Relaxed structures: LaZn on amorphous Al2O3

The learned potential PET-MAD made the oxide and the electrode by melting and quenching. DFT then relaxed the atoms toward forces of 0.1 eV/Å.

A periodic stack of oxide and electrode (Al58La24O87Zn23), relaxed in r2SCAN:
192
Lattice="10.5 0 0 0 10.5 0 0 0 27.9272" pbc="T T T"
O 8.837 2.208 0.039
O 0.763 6.557 0.042
Al 1.591 2.793 0.196
O 9.017 5.561 0.208
O 3.351 2.265 0.31
O 6.431 6.404 0.304
Al 4.709 1.093 0.362
O 8.769 8.104 0.418
Al 8.34 9.891 0.404
O 0.23 3.836 0.707
Al 5.038 5.513 0.94
O 1.979 9.318 0.864
O 1.016 1.286 1.181
O 3.405 6.096 1.216
Al 7.337 7.527 1.298
Al 10.421 5.427 1.396
O 6.745 9.128 1.399
Al 8.86 2.078 1.819
O 8.388 0.375 1.899
O 5.58 1.144 1.909
O 7.552 3.2 2.346
O 5.668 4.88 2.425
O 1.055 6.029 2.637
Al 1.974 9.318 2.597
Al 6.739 10.331 2.683
Al 2.74 6.31 2.823
Al 0.931 1.13 2.94
Al 7.568 4.944 2.945
O 9.33 5.256 2.945
O 7.334 6.845 2.937
O 10.085 2.327 3.074
Al 6.127 2.371 3.101
O 2.639 0.329 3.215
O 0.336 9.871 3.18
O 2.683 7.958 3.504
O 3.289 5.072 3.938
O 6.982 1.098 3.997
O 6.059 9.188 4.043
Al 5.113 4.838 4.126
Al 0.001 6.002 4.082
O 5.002 3.059 4.284
Al 6.635 7.534 4.423
O 7.027 4.659 4.611
O 1.293 1.809 4.734
Al 10.437 2.932 4.719
Al 10.428 9.347 4.834
O 5.256 6.48 4.87
O 0.309 7.568 4.884
Al 2.523 0.588 4.982
O 0.662 4.579 5.024
Al 2.273 8.062 5.33
O 4.177 0.818 5.526
Al 2.416 4.785 5.496
Al 5.243 9.884 5.52
O 9.016 10.146 5.525
Al 7.79 1.129 5.568
O 8.926 2.643 5.56
O 1.57 9.684 5.576
O 4.029 8.633 5.916
Al 4.749 2.487 6.035
Al 7.659 3.836 6.038
O 7.459 7.694 6.019
O 2.683 6.474 6.113
O 6.574 2.456 6.359
O 3.377 3.639 6.4
Al 4.404 6.968 6.367
O 6.679 10.37 6.476
Al 8.118 9.247 6.917
O 7.917 5.038 7.244
Al 7.18 6.624 7.488
O 5.414 6.616 7.689
La 6.377 1.246 8.757
La 3.138 3.062 8.927
O 7.564 6.836 9.215
Zn 9.287 1.657 9.289
La 8.682 4.719 9.594
Zn 4.121 10.149 9.873
La 1.176 10.399 10.054
La 5.306 7.068 10.16
La 8.692 8.718 10.183
La 1.639 6.585 10.5
Zn 0.553 2.93 10.766
Zn 5.658 3.934 10.866
Zn 6.089 9.992 11.579
Zn 3.295 8.929 12
La 3.397 2.003 12.064
La 8.08 2.084 12.127
Zn 3.661 5.057 12.17
Zn 0.792 8.682 12.811
Zn 0.272 0.717 13.012
La 0.076 5.177 13.001
Zn 5.314 8.604 13.533
La 6.511 5.573 13.733
La 8.321 9.071 13.773
Zn 5.88 0.86 13.986
La 2.872 6.916 14.54
Zn 1.092 2.492 14.553
La 3.035 10.363 15.031
La 4.067 3.353 15.14
La 8.38 2.482 15.648
Zn 8.927 6.471 15.569
Zn 0.79 4.683 15.935
La 10.496 10.189 16.117
Zn 5.605 0.754 16.549
La 6.076 8.107 16.688
Zn 6.513 5.098 16.845
Zn 0.585 7.074 16.84
Zn 0.987 2.678 17.377
Zn 2.591 8.537 17.545
Zn 7.775 10.468 17.614
Zn 3.461 2.211 17.968
Zn 1.89 0.363 18.41
La 9.329 5.01 18.417
La 2.964 5.519 18.445
Zn 9.474 1.445 18.701
La 6.43 2.719 18.696
La 10.231 8.882 19.367
La 4.705 10.199 19.442
Al 6.318 5.601 19.834
O 4.666 4.918 20.072
La 1.329 2.564 20.576
O 9.564 6.737 20.585
O 7.282 4.24 20.727
O 1.901 5.135 20.709
O 6.502 1.56 20.81
O 8.347 9.2 20.826
Al 8.079 0.486 20.951
O 6.572 7.003 20.978
Al 0.43 5.898 21.441
Al 8.982 3.866 21.498
Al 8.232 7.583 21.481
Al 3.755 4.823 21.587
O 5.128 9.456 21.846
Al 6.358 3.021 22.025
Al 5.217 7.703 21.961
O 3.761 6.605 22.136
O 3.036 3.285 22.184
O 1.014 7.239 22.506
O 5.389 4.475 22.627
O 10.056 4.908 22.749
O 7.603 0.293 22.802
O 8.038 2.999 22.781
Al 5.815 0.12 22.976
O 5.395 1.864 23.126
O 8.675 7.45 23.202
Al 2.522 6.85 23.504
O 6 7.369 23.499
Al 2.818 2.445 23.722
O 2.339 0.769 23.788
Al 8.185 1.604 23.823
Al 5.531 5.664 23.884
Al 10.33 7.424 24.008
O 1.237 3.171 24.169
O 3.058 8.391 24.299
Al 0.296 4.662 24.357
O 0.284 9.112 24.509
O 3.94 5.989 24.621
O 1.147 6.17 24.648
Al 1.986 9.796 24.604
O 9.623 1.088 24.744
Al 7.507 7.5 24.675
O 5.392 0.01 24.775
Al 5.382 1.808 24.966
O 3.905 2.818 25.122
O 6.826 5.741 25.122
O 7.154 2.029 25.159
O 7.838 9.237 25.222
Al 0.269 2.29 25.341
Al 4.224 7.541 25.402
Al 9.459 9.899 25.432
O 9.271 7.095 25.594
O 9.945 3.853 25.741
O 5.791 8.01 25.985
Al 6.226 9.698 26.14
O 2.054 9.933 26.378
O 1.076 1.779 26.74
Al 3.917 3.342 26.849
Al 6.58 5.296 26.788
O 3.25 7.424 26.894
O 5.437 2.079 26.951
Al 7.291 2.073 26.953
O 7.478 3.872 27.027
O 7.208 0.243 27.228
O 2.384 4.29 27.172
O 9.858 10.07 27.186
O 4.943 4.73 27.284
Al 9.676 7.001 27.288
Al 9.239 3.904 27.417
Al 3.117 9.084 27.486
O 4.592 10.005 27.534
Al 2.383 6.015 27.569
Al 0.975 0.179 27.665

A periodic stack of oxide and electrode (Al58La24O87Zn23), relaxed in r2SCAN:
192
Lattice="10.5 0 0 0 10.5 0 0 0 27.0725" pbc="T T T"
O 7.105 2.64 0.352
O 2.184 9.941 0.377
O 2.399 1.916 0.576
O 6.791 7.665 0.614
Al 8.253 1.361 0.811
Al 2.045 8.009 0.768
Al 0.32 10.129 0.798
O 3.962 7.982 0.974
O 0.095 3.342 1.252
O 5.066 3.734 1.252
Al 6.853 4.329 1.257
Al 1.272 4.86 1.41
O 0.417 8.504 1.596
O 1.962 6.578 1.842
Al 2.519 0.753 1.956
O 10.251 5.54 2.212
O 0.799 0.589 2.333
O 6.379 5.769 2.346
O 8.561 1.014 2.43
Al 7.081 7.377 2.407
Al 9.567 3.941 2.524
O 2.492 4.387 2.608
Al 3.984 3.538 2.656
O 7.831 3.925 2.658
Al 4.25 8.322 2.702
Al 10.449 7.226 2.759
O 3.494 9.908 2.977
O 3.54 1.864 3.055
O 5.98 8.606 3.121
O 8.675 7.511 3.222
Al 9.973 1.151 3.42
Al 2.387 5.954 3.579
O 3.892 6.943 3.799
O 9.968 2.937 3.926
Al 6.657 4.751 3.937
O 4.88 4.135 4.097
Al 4.03 0.631 4.196
O 1.039 7.032 4.192
O 5.8 0.625 4.653
Al 6.229 9.389 4.737
O 9.925 0.225 4.837
O 6.652 6.383 4.852
O 9.089 5.436 5.038
O 7.279 3.443 5.111
O 2.301 4.886 5.057
Al 8.414 7.081 5.061
Al 9.038 3.729 5.255
Al 4.966 6.824 5.265
O 7.694 8.885 5.459
O 4.881 8.595 5.635
O 3.26 0.44 5.742
Al 6.43 2.003 5.703
Al 3.866 4.12 5.735
Al 9.264 9.62 5.916
Al 0.933 7.155 5.976
O 9.835 7.923 6.012
Al 1.184 4.172 6.322
O 4.917 2.671 6.389
O 4.447 5.66 6.468
O 10.085 3.218 6.605
O 2.547 3.146 6.702
O 2.166 8.228 6.715
Al 3.568 9.396 6.715
O 7.521 1.621 7.014
O 0.838 5.735 7.087
Al 3.389 1.642 7.196
O 9.436 10.415 7.497
Al 9.254 1.798 7.679
La 6.059 3.303 8.62
La 3.772 6.684 8.684
La 0.865 9.466 8.686
Zn 4.139 0.055 8.916
La 7.314 10.041 9.02
La 9.95 5.403 9.096
Zn 7.123 6.793 9.462
Zn 8.954 2.552 10.063
La 1.71 2.224 10.338
Zn 3.914 4.288 10.604
Zn 3.511 9.099 10.829
Zn 1.621 7.475 11.043
Zn 9.701 0.337 11.094
Zn 5.866 8.104 11.306
La 6.91 4.419 11.434
Zn 1.613 5.109 11.6
La 9.014 7.885 11.712
La 4.872 1.22 11.761
Zn 4.039 6.471 11.865
Zn 7.897 1.356 12.32
La 1.496 10.17 12.932
Zn 6.869 9.669 13.173
La 10.088 3.357 13.311
La 3.477 4.233 14
La 6.503 6.502 14.181
La 4.019 8.599 14.191
La 0.592 6.562 14.755
La 6.613 2.564 15.075
La 9.269 10.178 15.136
La 2.909 1.493 15.209
Zn 6.368 9.666 15.827
Zn 1.674 9.223 16.006
Zn 1.108 3.848 16.285
Zn 3.715 6.315 16.331
Zn 9.418 2.651 16.366
Zn 8.201 7.636 16.44
Zn 5.994 5.115 17.014
Zn 4.012 9.985 17.106
Zn 10.491 8.156 17.626
Zn 1.45 5.816 17.816
Zn 2.689 7.971 17.992
La 0.947 0.908 18.109
La 6.933 1.217 18.082
La 8.89 5.038 18.145
La 5.898 7.91 18.326
La 3.681 3.688 18.43
Al 3.764 10.31 19.515
Al 8.885 9.025 19.583
O 7.213 9.828 19.755
O 4.978 1.202 19.938
O 8.388 7.264 19.953
O 2.052 10.293 20.06
O 2.6 2.491 20.421
Al 9.004 2.577 20.506
O 0.048 1.596 20.73
O 4.811 3.902 20.685
O 10.081 4.104 20.686
La 0.777 6.436 20.665
O 4.732 9.461 20.861
Al 6.173 0.103 21.095
O 5.508 6.865 21.066
Al 0.675 10.489 21.089
Al 4.246 2.31 21.24
Al 1.118 3.155 21.193
Al 7.351 6.87 21.242
O 9.861 9.238 21.283
Al 5.505 5.138 21.571
O 1.983 4.753 21.726
O 7.276 5.154 21.663
Al 4.295 8.046 21.744
O 2.545 7.847 21.984
O 5.561 1.407 22.322
O 7.576 10.278 22.338
O 8.292 2.606 22.367
O 7.753 7.657 22.712
O 1.233 10.465 22.8
Al 8.223 4.286 22.852
Al 8.921 9.044 22.894
O 0.796 2.761 23.019
O 3.683 2.805 22.971
Al 3.14 4.464 23.004
O 4.766 5.264 23.216
Al 1.605 8.75 23.198
Al 7.73 1.215 23.33
O 5.101 8.496 23.309
O 9.628 5.022 23.598
O 10.488 8.189 23.712
Al 0.619 1.239 23.893
Al 4.902 1.925 23.97
Al 0.538 4.126 24.084
Al 6.699 8.151 24.068
O 9.375 0.768 24.194
O 7.317 4.441 24.401
O 2.096 4.979 24.355
Al 4.099 9.356 24.486
O 2.542 8.752 24.622
O 3.891 0.588 24.703
O 6.503 1.175 24.673
O 8.053 9.122 24.67
Al 5.611 5.073 24.857
O 6.492 6.804 25.228
O 5.02 3.357 25.329
O 1.457 1.537 25.412
Al 8.826 4.765 25.428
Al 0.103 7.738 25.466
O 10.197 3.612 25.595
Al 8.989 10.328 25.727
O 9.321 6.55 25.796
O 5.302 9.048 25.785
Al 2.566 5.65 25.939
O 4.323 6.037 26.006
Al 6.056 0.149 26.092
Al 2.901 0.837 26.301
O 1.564 7.099 26.317
O 10.231 9.226 26.307
Al 7.757 6.807 26.519
Al 0.823 2.676 26.834
Al 5.14 7.513 26.779
O 7.595 0.025 26.878
O 1.878 4.396 26.902
O 7.695 5.095 26.939
O 4.782 1.02 26.984
O 9.867 1.048 27.05
Al 5.366 2.675 26.95

A periodic stack of oxide and electrode (Al58La24O87Zn23), relaxed in r2SCAN:
192
Lattice="10.5 0 0 0 10.5 0 0 0 28.2772" pbc="T T T"
O 8.645 8.544 0.091
O 6.585 0.335 0.251
O 0.984 1.271 0.448
O 6.031 7.693 0.511
O 8.645 2.315 0.624
Al 6.753 6.131 0.738
Al 7.006 9.12 0.693
Al 9.707 7.331 0.848
Al 2.642 1.422 1.168
Al 3.678 6.309 1.229
O 5.202 5.234 1.298
Al 10.201 2.032 1.44
Al 2.152 8.93 1.499
Al 7.471 1.189 1.673
O 8.26 6.552 1.758
O 0.701 7.876 1.765
O 6.229 2.432 1.936
O 3.29 2.883 1.892
Al 4.97 3.579 2.191
O 3.462 7.897 2.23
O 2.373 0.03 2.32
O 2.456 5.453 2.272
O 7.269 9.812 2.345
O 0.56 3.166 2.51
O 9.207 1.04 2.558
Al 1.312 6.604 2.979
O 10.315 5.784 3.247
Al 2.437 3.71 3.251
Al 8.628 6.182 3.421
O 4.305 4.164 3.738
Al 10.271 4.002 3.92
Al 3.796 8.079 4.037
Al 7.253 9.19 3.977
Al 2.208 0.364 4.071
Al 9.537 0.871 4.25
O 8.456 4.597 4.247
O 5.7 8.421 4.35
O 2.717 2.012 4.353
O 1.869 7.558 4.354
O 8.296 7.661 4.372
O 1.415 4.408 4.641
O 3.391 9.713 4.744
O 0.556 10.485 4.75
O 7.968 0.186 4.911
O 9.985 2.457 4.897
Al 4.584 4.973 5.247
O 4.139 6.693 5.17
O 5.601 2.105 5.423
Al 3.903 2.231 5.692
O 6.199 5.463 5.811
Al 7.743 4.524 5.9
Al 5.679 7.397 5.864
Al 1.364 7.54 6.048
Al 7.001 1.351 6.072
Al 8.692 7.408 6.137
O 3.527 3.928 6.267
O 10.207 8.263 6.29
Al 1.824 4.509 6.371
O 8.062 2.828 6.54
Al 3.557 9.814 6.539
Al 0.368 9.933 6.507
Al 9.886 2.462 6.687
O 8.726 5.754 6.74
O 7.158 7.979 6.778
O 3.389 1.013 6.888
O 1.951 9.071 6.89
O 1.786 6.158 6.993
O 4.775 8.611 7.006
O 10.2 0.828 7.293
O 0.649 3.545 7.275
O 6.616 0.325 7.441
Al 6.36 9.136 7.978
La 3.165 7.345 9.012
La 7.709 6.155 9.128
La 2.434 1.613 9.175
La 5.956 1.388 9.566
La 0.251 4.591 9.613
Zn 5.277 4.449 9.826
La 9.423 1.278 10.107
Zn 8.287 8.984 10.242
Zn 5.857 8.346 10.29
Zn 10.406 7.589 10.408
Zn 3.037 4.452 10.635
Zn 3.908 9.899 10.654
Zn 7.602 3.681 10.931
Zn 1.251 2.809 11.958
La 1.108 10.084 11.99
Zn 6.481 9.999 12.13
La 4.455 2.277 12.342
La 2.223 6.666 12.541
La 5.904 6.366 12.614
Zn 7.593 1.696 12.687
Zn 4.188 9.229 13.076
La 9.032 8.492 13.256
La 9.126 4.471 13.579
Zn 2.055 3.826 14.135
La 10.25 1.539 14.469
Zn 6.843 2.626 14.917
La 3.835 1.232 15.431
Zn 7.576 6.774 15.441
La 2.226 8.328 15.378
La 6.662 9.857 15.37
La 4.499 4.745 15.956
La 0.444 5.56 16.243
Zn 9.651 9.187 16.476
Zn 1.579 2.824 16.844
Zn 1.506 0.188 17.128
La 7.494 4.317 17.357
Zn 5.802 7.306 17.398
Zn 6.156 1.604 17.558
Zn 3.369 6.99 17.966
La 9.441 1.575 18.068
Zn 3.753 2.628 18.379
Zn 7.383 9.772 18.441
Zn 2.303 4.712 18.532
La 8.54 7.077 18.561
La 4.193 9.924 18.789
La 0.915 8.258 19.186
La 5.272 5.309 20.079
O 9.223 1.474 20.362
Al 3.123 2.382 20.846
Al 8.469 10.343 20.798
Al 7.999 2.618 21.034
O 9.744 6.814 20.988
O 2.483 9.534 21.014
O 10.277 9.664 21.192
O 7.002 6.438 21.277
O 6.556 3.623 21.453
Al 8.587 5.481 21.5
O 3.572 6.59 21.53
O 4.582 1.453 21.621
O 1.457 1.953 21.612
O 5.262 8.985 21.565
Al 1.213 0.111 21.729
O 7.252 0.925 21.696
Al 3.537 8.34 21.795
O 3.763 3.844 21.903
O 9.297 3.752 21.865
Al 5.714 0.183 22.149
Al 6.637 7.92 22.119
Al 9.722 8.196 22.101
O 8.095 8.889 22.195
Al 5.264 2.956 22.389
Al 0.428 3.264 22.473
Al 3.006 5.301 22.651
O 1.197 4.945 22.777
O 8.787 6.02 23.319
O 0.353 7.753 23.45
O 3.195 8.328 23.527
O 1.072 10.316 23.467
Al 0.06 6.019 23.758
O 6.155 7.43 23.815
O 5.458 10.411 23.86
O 3.135 1.631 23.973
O 5.791 2.633 24.023
O 0.477 2.65 24.157
O 3.786 5.65 24.157
Al 4.372 7.241 24.399
Al 1.619 8.763 24.382
Al 1.622 1.137 24.532
Al 7.51 6.435 24.559
Al 4.642 1.392 24.693
O 6.791 5.055 25.256
O 0.177 5.354 25.387
Al 5.75 9.562 25.421
Al 5.87 3.653 25.505
O 2.187 9.938 25.689
Al 0.443 3.501 25.771
O 1.834 7.444 25.76
O 4.274 3.093 25.925
O 8.609 7.057 25.859
O 4.538 8.259 25.87
O 7.309 9.368 26.005
O 5.05 0.498 26.18
O 1.431 1.808 26.261
O 9.396 3.715 26.629
Al 8.799 8.795 26.566
O 10.196 9.81 26.565
Al 9.206 5.572 26.708
Al 2.961 8.417 26.77
Al 2.884 2.803 26.855
O 1.819 4.228 26.856
Al 1.529 6.046 26.875
O 6.559 2.739 26.969
Al 1.137 0.094 27.117
Al 5.501 1.393 27.594
Al 8.026 3.379 27.679
O 10.431 6.312 27.833
O 7.772 5.147 27.91
O 2.91 6.777 27.942
O 3.708 1.674 28.043
O 2.287 9.45 28.113

A periodic stack of oxide and electrode (Al58La24O87Zn23), relaxed in r2SCAN:
192
Lattice="10.5 0 0 0 10.5 0 0 0 27.8382" pbc="T T T"
O 7.509 3.048 0.083
O 7.723 0.346 0.186
O 8.493 5.633 0.162
Al 4.477 5.019 0.547
Al 7.248 6.901 0.673
O 4.872 3.236 0.756
O 5.48 6.396 0.814
O 2.75 5.202 1.012
O 3.367 8.352 1.095
O 4.091 0.572 1.226
Al 1.769 7.408 1.306
Al 2.49 10.037 1.328
Al 0.302 1.993 1.408
O 0.303 6.224 1.391
Al 6.491 3.097 1.576
O 6.535 8.466 1.63
Al 8.04 0.613 1.882
O 1.079 8.979 1.919
O 1.141 3.381 1.958
Al 4.885 7.86 2.011
O 1.627 0.971 2.103
O 8.072 6.692 2.283
O 6.503 1.406 2.379
O 9.351 1.75 2.43
O 8.801 9.642 2.4
Al 1.722 4.986 2.562
O 6.45 4.357 2.717
Al 4.93 0.593 2.805
Al 9.685 6.208 2.812
Al 7.767 8.316 2.916
O 2.261 6.72 2.964
Al 10.391 9.236 3.196
O 4.737 9.371 3.212
Al 2.22 2.334 3.252
O 2.921 3.993 3.533
O 4.905 6.819 3.582
O 0.22 5.113 3.738
O 3.804 1.52 3.831
O 9.667 7.718 3.807
Al 6.229 5.513 4.007
Al 9.89 1.577 4.142
Al 3.083 7.157 4.487
O 10.27 10.389 4.463
O 0.977 2.241 4.561
O 7.224 8.534 4.594
Al 5.515 8.966 4.783
O 7.664 5.994 4.922
O 8.45 1.459 5.147
Al 3.553 4.285 5.134
O 5.667 0.218 5.202
O 1.808 8.371 5.158
O 5.272 4.656 5.307
Al 0.652 5.199 5.444
Al 8.65 7.371 5.39
O 2.489 5.687 5.529
Al 4.233 1.414 5.605
O 4.229 8.156 5.752
Al 6.962 1.139 6.04
O 3.109 2.864 6.093
O 10.229 6.493 6.132
Al 9.341 0.029 6.153
O 9.439 8.761 6.35
Al 0.547 8.011 6.439
Al 2.892 9.157 6.421
Al 1.286 2.326 6.464
O 5.707 2.306 6.503
O 0.228 3.838 6.463
O 3.237 0.333 6.578
Al 6.197 4.109 6.848
O 0.204 0.904 6.864
O 7.84 0.218 7.238
O 7.892 3.957 7.417
O 1.739 8.535 7.66
Al 9.614 4.008 7.932
La 4.115 6.181 8.323
La 4.079 2.312 8.752
La 1.025 0.221 8.96
Zn 1.292 3.204 9.224
La 7.433 10.273 9.51
La 7.13 5.026 9.656
Zn 9.229 7.583 9.989
Zn 4.073 9.861 10.085
La 1.947 7.638 10.308
Zn 5.641 7.85 10.406
Zn 2.873 4.49 10.797
La 10.053 4.692 11.254
Zn 9.76 1.546 11.42
Zn 10.032 9.516 11.546
Zn 5.092 3.019 11.663
Zn 7.449 2.167 11.976
La 2.195 1.654 12.272
La 5.56 10.223 12.706
La 4.461 6.189 12.816
La 8.085 7.271 12.837
Zn 7.062 4.3 13.073
Zn 1.848 4.785 13.25
La 1.523 8.632 13.855
La 8.771 0.022 14.502
La 9.999 2.96 14.502
Zn 0.062 5.939 14.779
La 4.415 3.055 14.871
Zn 3.78 10.353 15.251
Zn 1.451 0.77 15.586
La 6.027 8.211 15.634
Zn 2.402 5.594 15.7
Zn 9.336 7.813 15.808
La 7.495 5.061 16.027
Zn 1.668 3.184 16.691
La 6.299 0.642 17.25
Zn 4.487 6.062 17.196
La 1.833 8.379 17.422
Zn 8.351 8.731 17.859
Zn 5.265 3.596 17.953
La 10.224 5.366 18.027
La 10.049 0.959 18.117
La 3.262 0.958 18.39
Zn 7.79 3.108 18.394
Zn 2.906 4.523 18.401
Zn 4.882 8.621 18.396
La 6.573 6.269 19.623
O 9.125 6.281 20.126
Al 9.335 8.123 20.203
La 7.018 0.196 20.266
O 10.12 0.924 20.706
O 2.67 0.628 20.827
Al 1.025 10.326 20.875
O 7.865 8.365 21.237
O 0.321 8.631 21.237
O 7.287 4.78 21.601
Al 9.212 5.247 21.563
O 7.625 2.108 21.686
Al 9.376 2.079 21.771
O 10.11 3.69 21.76
Al 3.354 1.727 21.946
O 4.791 2.831 21.88
O 0.53 6.015 22.023
O 5.637 7.146 22.201
O 2.357 3.1 22.432
Al 6.475 3.254 22.384
Al 1.135 7.616 22.437
Al 1.206 4.433 22.507
O 2.87 8.201 22.657
Al 6.871 8.483 22.672
O 3.078 5.524 22.771
Al 3.906 4.012 22.927
O 6.795 10.17 22.927
O 1.262 10.439 22.96
Al 6.916 5.951 23.052
Al 4.078 6.93 23.117
O 8.718 5.906 23.152
O 9.298 1.246 23.42
O 3.838 0.762 23.453
O 5.693 4.713 23.486
Al 2.825 9.794 23.473
Al 7.586 0.881 23.906
O 6.382 2.181 24.008
Al 0.244 0.658 24.204
O 0.559 4.598 24.171
O 7.08 7.518 24.153
O 0.577 7.595 24.21
Al 10.059 6.104 24.254
Al 4.756 1.805 24.631
O 4.023 3.403 24.627
O 4.617 6.702 24.833
O 2.804 9.154 25.14
O 0.845 2.027 25.207
Al 4.878 4.924 25.28
Al 0.038 3.611 25.517
O 7.786 0.449 25.646
O 0.358 10.115 25.645
Al 6.188 7.336 25.687
Al 1.14 8.503 25.707
O 9.376 5.78 25.807
O 8.848 3.17 25.865
O 6.467 5.382 26.046
O 5.449 9.081 26.247
O 4.496 1.073 26.257
Al 3.859 9.837 26.401
Al 1.158 1.025 26.691
Al 7.99 4.599 26.653
O 3.829 4.796 26.73
Al 7.109 9.685 26.811
Al 8.397 1.73 26.964
O 0.665 4.485 26.968
O 7.435 7.916 26.972
O 0.962 7.45 27.142
O 2.38 2.401 27.427
Al 2.287 4.178 27.44
Al 10.229 6.049 27.426
O 2.34 10.294 27.367
O 10.207 1.518 27.658
Al 4.013 1.851 27.834

A periodic stack of oxide and electrode (Al58La24O87Zn23), relaxed in r2SCAN:
192
Lattice="10.5 0 0 0 10.5 0 0 0 27.2603" pbc="T T T"
O 9.94 10.142 0.037
O 7.458 8.415 0.146
Al 9.831 3.379 0.54
O 1.755 5.917 0.672
O 6.847 5.682 0.769
Al 0.118 6.385 0.798
O 4.271 1.718 1.271
O 9.034 1.917 1.303
O 1.117 3.217 1.257
O 3.996 4.58 1.341
O 6.63 0.217 1.544
O 6.497 3.245 1.492
O 9.735 4.946 1.487
O 2.384 9.547 1.484
Al 4.843 10.399 1.557
Al 9.863 0.337 1.693
Al 7.359 1.765 1.881
Al 7.211 8.996 1.856
O 0.164 7.695 2.046
O 5.419 8.621 1.987
Al 4.826 3.182 2.107
Al 2.659 5.493 2.083
O 0.779 0.999 2.427
Al 6.931 5.853 2.546
Al 1.737 8.311 2.551
O 8.867 9.62 2.551
O 7.73 7.44 2.746
O 3.001 7.128 2.766
Al 2.325 0.317 3.04
Al 1.238 2.827 2.984
O 4.115 0.063 3.213
Al 9.5 4.682 3.24
Al 4.667 7.591 3.211
Al 9.348 7.912 3.328
O 7.782 4.569 3.445
O 5.427 6.016 3.43
O 1.975 4.617 3.483
O 7.47 1.844 3.604
O 5.228 3.344 3.818
O 2.404 1.907 3.926
O 10.267 3.245 3.935
O 1.53 9.429 3.949
O 9.807 6.194 3.957
Al 7.04 3.359 4.561
O 4.718 8.513 4.721
Al 4.85 10.296 4.814
Al 4.768 4.678 4.936
Al 7.913 0.859 5.017
O 9.697 0.536 5.098
O 9.801 8.304 5.086
O 6.46 0.057 5.338
Al 2.211 5.136 5.275
O 3.7 6.102 5.316
Al 0.37 9.692 5.342
Al 10.022 2.288 5.461
Al 2.675 2.118 5.669
O 3.295 3.76 5.721
Al 9.882 6.562 5.669
O 8.267 2.524 5.788
O 6.297 4.446 5.812
O 3.639 0.585 5.908
Al 4.495 7.461 6.098
O 0.989 6.024 6.156
O 1.018 2.243 6.359
O 8.718 5.858 6.719
O 1.291 9.803 6.83
O 5.855 6.876 6.965
Al 7.007 5.524 7.136
O 3.537 8.344 7.247
Al 3.083 10.089 7.354
La 1.359 7.63 8.285
La 0.736 1.09 8.815
La 6.514 2.08 8.977
La 9.77 5.079 9.131
La 4.969 7.215 9.224
Zn 8.566 9.643 9.238
Zn 3.821 0.361 9.618
Zn 2.551 4.892 9.658
Zn 6.924 4.998 9.665
Zn 6.162 9.794 10.427
Zn 2.935 2.568 10.5
Zn 4.827 4.235 10.745
Zn 0.219 9.057 10.845
Zn 2.782 9.068 10.935
Zn 1.776 6.684 11.134
Zn 0.597 3.234 11.365
La 8.177 7.687 11.588
La 8.695 0.94 11.792
La 7.81 3.929 12.324
La 5.002 1.252 12.423
La 4.727 7.137 12.393
Zn 0.066 5.452 12.525
La 1.528 0.676 12.774
La 3.148 4.442 13.521
La 1.366 8.003 13.999
Zn 5.98 5.397 14.732
La 0.389 3.308 15.087
La 8.868 10.109 15.145
Zn 3.267 1.707 15.241
La 8.941 6.231 15.277
La 5.134 9.242 15.348
La 6.959 2.658 15.797
Zn 3.911 6.519 15.872
Zn 1.429 0.105 16.024
Zn 3.911 3.837 16.779
Zn 0.347 8.456 16.894
Zn 4.487 1.284 17.355
Zn 9.897 1.53 17.452
La 1.427 5.675 17.639
Zn 8.125 8.422 17.691
Zn 9.103 4 17.898
La 6.416 5.763 17.92
Zn 2.008 1.504 18.015
La 3.41 8.923 18.211
La 7.131 0.765 18.689
Al 0.503 3.105 19.423
La 0.013 9.702 19.641
O 1.841 4.399 19.75
La 3.919 3.013 19.978
Al 7.544 8.272 20.196
Al 8.323 4.359 20.387
O 6.537 4.828 20.424
O 6.569 9.838 20.465
O 3.587 8.618 20.676
O 6.019 7.465 21.031
O 9.171 8.213 21.007
O 10.45 3.166 21.126
Al 2.097 5.414 21.117
O 7.981 2.706 21.198
O 3.848 5.364 21.331
O 1.308 7.004 21.27
Al 5.213 9.085 21.295
Al 5.558 5.83 21.447
O 0.047 0.492 21.622
O 9.33 5.413 21.754
Al 9.465 1.837 21.919
O 5.208 2.042 21.943
Al 10.06 7.039 21.92
Al 2.64 8.034 22.046
Al 6.88 1.989 22.345
O 2.507 1.674 22.532
O 8.099 0.736 22.727
Al 10.361 4.232 22.684
O 1.575 4.757 22.71
Al 1.334 0.478 22.805
O 4.721 9.8 22.774
O 1.662 9.214 22.851
O 7.423 8.354 23.109
O 5.975 5.714 23.245
Al 3.999 2.003 23.264
O 9.886 2.7 23.449
O 3.204 7.004 23.412
O 4.114 3.776 23.71
Al 2.989 5.198 23.667
O 10.361 7.342 23.712
Al 8.072 9.792 23.763
O 6.855 2.853 23.986
Al 6.459 7.282 23.991
Al 5.738 4.235 24.235
O 9.707 4.892 24.445
Al 0.719 8.871 24.367
Al 5.098 9.952 24.431
O 0.687 0.213 24.459
O 4.372 1.095 24.784
O 5.135 8.189 24.846
O 6.761 10.409 24.84
Al 9.309 6.502 24.965
O 9.294 9.182 24.972
Al 9.405 3.251 25.085
Al 7.151 1.553 25.267
O 7.494 6.718 25.346
Al 3.555 7.339 25.316
O 2.978 5.595 25.385
O 8.86 1.504 25.484
O 2.197 8.604 25.684
Al 10.477 0.836 25.946
O 5.638 4.6 25.955
O 0.275 2.809 26.243
O 3.393 3.13 26.485
Al 4.492 1.64 26.608
O 6.204 2.167 26.557
O 8.497 3.84 26.614
O 9.865 7.12 26.609
Al 3.967 4.969 26.747
Al 9.023 8.748 26.656
O 1.711 0.849 26.762
O 4.597 6.784 26.821
Al 6.41 6.976 26.876
Al 2.572 9.827 26.993
O 4.297 10.293 27.019
Al 1.859 2.58 27.061
Al 6.822 3.99 27.167
